Relaxed structures: P-3m1 ZrS2(0001) on I4/mcm SrS2(100)

4 cells of ZrS2(0001) on 1 of SrS2(100), with [1-100] along [010]; the film is strained by +3.8% and −4.2% in the plane and +0.5% along its normal. The learned potential PET-MAD placed the film on the substrate, for up to three pairs of terminations. DFT then relaxed up to 6 Å on each side of the interface, with the rest of the substrate held and the rest of the film rigid, and the same atoms of each slab alone.

The interface (56 S, 12 Sr and 16 Zr atoms), relaxed in r2SCAN+rVV10:
84
Lattice="6.1029 0 0 0 7.6353 0 0 0 53.76" pbc="T T F"
S 0.892 0 7.316
S 5.217 3.818 7.317
Sr 3.053 1.91 8.212
Sr 3.056 5.727 8.211
S 5.442 0 8.747
S 0.667 3.82 8.751
S 2.351 0.002 10.433
S 3.755 3.818 10.434
Sr 0.003 1.909 11.13
Sr 0 5.726 11.131
S 3.831 0.003 11.936
S 2.275 3.819 11.936
S 0.743 0 13.467
S 5.359 3.818 13.467
Sr 3.051 1.909 14.21
Sr 3.051 5.727 14.21
S 5.359 0 14.953
S 0.743 3.818 14.953
S 2.308 0 16.518
S 3.795 3.818 16.518
Sr 0 1.909 17.262
Sr 0 5.727 17.262
S 3.795 0 18.005
S 2.308 3.818 18.005
S 5.358 3.818 19.444
S 0.767 0 19.588
Sr 3.067 1.926 20.325
Sr 3.067 5.709 20.324
S 0.666 3.817 21.043
S 5.392 -0.001 21.094
S 4.027 3.818 22.504
S 2.311 7.635 22.744
Sr 0.052 1.904 23.364
Sr 0.053 5.73 23.366
S 2.245 3.816 23.546
S 3.921 0 24.093
S 6.007 0.001 26.017
S 2.619 2.129 26.099
S 5.747 3.819 26.089
S 2.618 5.508 26.099
Zr 3.634 0.001 26.94
Zr 0.684 1.91 27.664
Zr 3.732 3.819 27.691
Zr 0.684 5.728 27.664
S 4.611 1.758 28.842
S 4.611 5.88 28.841
S 1.77 0.001 28.873
S 1.588 3.819 29.091
S 5.589 0.002 31.926
S 2.537 1.911 31.926
S 5.589 3.82 31.926
S 2.537 5.729 31.926
Zr 3.519 0.003 33.374
Zr 0.468 1.912 33.374
Zr 3.519 3.82 33.374
Zr 0.468 5.729 33.374
S 1.445 0.003 34.82
S 4.497 1.912 34.82
S 1.445 3.821 34.82
S 4.497 5.73 34.82
S 5.589 0.002 37.814
S 2.537 1.911 37.814
S 5.589 3.82 37.814
S 2.537 5.729 37.814
Zr 3.519 0.003 39.261
Zr 0.468 1.912 39.261
Zr 3.519 3.82 39.261
Zr 0.468 5.729 39.261
S 1.445 0.003 40.707
S 4.497 1.912 40.707
S 1.445 3.821 40.707
S 4.497 5.73 40.707
S 5.453 0.004 43.631
S 2.401 1.913 43.631
S 5.453 3.822 43.631
S 2.401 5.73 43.631
Zr 0.329 1.905 45.071
Zr 3.38 3.814 45.071
Zr 0.329 5.722 45.071
Zr 3.38 7.631 45.071
S 1.303 0.003 46.514
S 4.355 1.911 46.514
S 1.303 3.82 46.514
S 4.355 5.729 46.514

The strained slab of P-3m1 ZrS2(0001) alone (32 S and 16 Zr atoms), relaxed in r2SCAN+rVV10:
48
Lattice="6.1029 0 0 0 7.6353 0 0 0 33.6" pbc="T T F"
S 5.761 0.007 6.601
S 2.71 1.916 6.601
S 5.761 3.825 6.601
S 2.71 5.734 6.601
Zr 3.688 0.006 8.045
Zr 0.637 1.915 8.045
Zr 3.688 3.824 8.045
Zr 0.637 5.732 8.045
S 1.616 0.01 9.486
S 4.667 1.919 9.486
S 1.616 3.828 9.486
S 4.667 5.737 9.486
S 5.615 0.002 12.411
S 2.563 1.911 12.411
S 5.615 3.82 12.411
S 2.563 5.728 12.411
Zr 3.546 0.002 13.859
Zr 0.494 1.911 13.859
Zr 3.546 3.82 13.859
Zr 0.494 5.729 13.859
S 1.471 0.003 15.305
S 4.523 1.912 15.305
S 1.471 3.821 15.305
S 4.523 5.729 15.305
S 5.615 0.002 18.299
S 2.563 1.911 18.299
S 5.615 3.82 18.299
S 2.563 5.728 18.299
Zr 3.546 0.002 19.746
Zr 0.494 1.911 19.746
Zr 3.546 3.82 19.746
Zr 0.494 5.729 19.746
S 1.471 0.003 21.192
S 4.523 1.912 21.192
S 1.471 3.821 21.192
S 4.523 5.729 21.192
S 5.479 0.004 24.116
S 2.427 1.912 24.116
S 5.479 3.821 24.116
S 2.427 5.73 24.116
Zr 0.355 1.904 25.555
Zr 3.406 3.813 25.555
Zr 0.355 5.722 25.555
Zr 3.406 7.631 25.555
S 1.329 0.002 26.999
S 4.381 1.911 26.999
S 1.329 3.82 26.999
S 4.381 5.729 26.999
